Relaxed crystal structures

Zr3Sb (I-4), no spin, relaxed in r2SCAN:
{"group": "I-4", "cell": {"a": 11.403, "c": 5.71}, "sites": [["Zr", "8g", 0.0258, 0.1423, 0.2241], ["Zr", "8g", 0.0803, 0.6063, 0.039], ["Zr", "8g", 0.1835, 0.7158, 0.4882], ["Sb", "8g", 0.0362, 0.21, 0.7216]]}

Zr3Te (I-4), relaxed in PBEsol:
{"group": "I-4", "cell": {"a": 11.257, "c": 5.597}, "sites": [["Zr", "8g", 0.0188, 0.1414, 0.2281], ["Zr", "8g", 0.0821, 0.603, 0.0376], ["Zr", "8g", 0.1872, 0.7173, 0.4855], ["Te", "8g", 0.0314, 0.2118, 0.727]]}
